Relaxed crystal structures

Mo2ReB2 (P4/mbm), relaxed in r2SCAN:
{"group": "P4/mbm", "cell": {"a": 5.984, "c": 3.124}, "sites": [["Mo", "4g", 0.1701, 0.6701, 0], ["Re", "2b", 0, 0, 0.5], ["B", "4h", 0.3849, 0.8849, 0.5]]}

Mo2CoB2 (P4/mbm), relaxed in r2SCAN:
{"group": "P4/mbm", "cell": {"a": 5.728, "c": 3.142}, "sites": [["Mo", "4g", 0.1778, 0.6778, 0], ["Co", "2b", 0, 0, 0.5], ["B", "4h", 0.3876, 0.8876, 0.5]]}

Ta2BeB2 (P4/mbm), relaxed in r2SCAN:
{"group": "P4/mbm", "cell": {"a": 5.7, "c": 3.331}, "sites": [["Ta", "4g", 0.1836, 0.6836, 0], ["Be", "2b", 0, 0, 0.5], ["B", "4h", 0.3912, 0.8912, 0.5]]}

Tc2BeB2 (P4/mbm), relaxed in r2SCAN:
{"group": "P4/mbm", "cell": {"a": 5.571, "c": 3.026}, "sites": [["Tc", "4g", 0.1764, 0.6764, 0], ["Be", "2b", 0, 0, 0.5], ["B", "4h", 0.3825, 0.8825, 0.5]]}

LiTc2B2 (P4/mbm), relaxed in PBEsol:
{"group": "P4/mbm", "cell": {"a": 5.663, "c": 2.99}, "sites": [["Tc", "4g", 0.173, 0.673, 0], ["Li", "2b", 0, 0, 0.5], ["B", "4h", 0.3833, 0.8833, 0.5]]}

LiRu2B2 (P4/mbm), relaxed in PBEsol:
{"group": "P4/mbm", "cell": {"a": 5.755, "c": 2.856}, "sites": [["Ru", "4g", 0.1704, 0.6704, 0], ["Li", "2b", 0, 0, 0.5], ["B", "4h", 0.3807, 0.8807, 0.5]]}

Tc2AlB2 (P4/mbm), relaxed in PBEsol:
{"group": "P4/mbm", "cell": {"a": 5.844, "c": 2.989}, "sites": [["Tc", "4g", 0.1742, 0.6742, 0], ["Al", "2b", 0, 0, 0.5], ["B", "4h", 0.3874, 0.8874, 0.5]]}

LiTc2B2 (P4/mbm), relaxed in r2SCAN:
{"group": "P4/mbm", "cell": {"a": 5.687, "c": 3.002}, "sites": [["Tc", "4g", 0.1729, 0.6729, 0], ["Li", "2b", 0, 0, 0.5], ["B", "4h", 0.3838, 0.8838, 0.5]]}
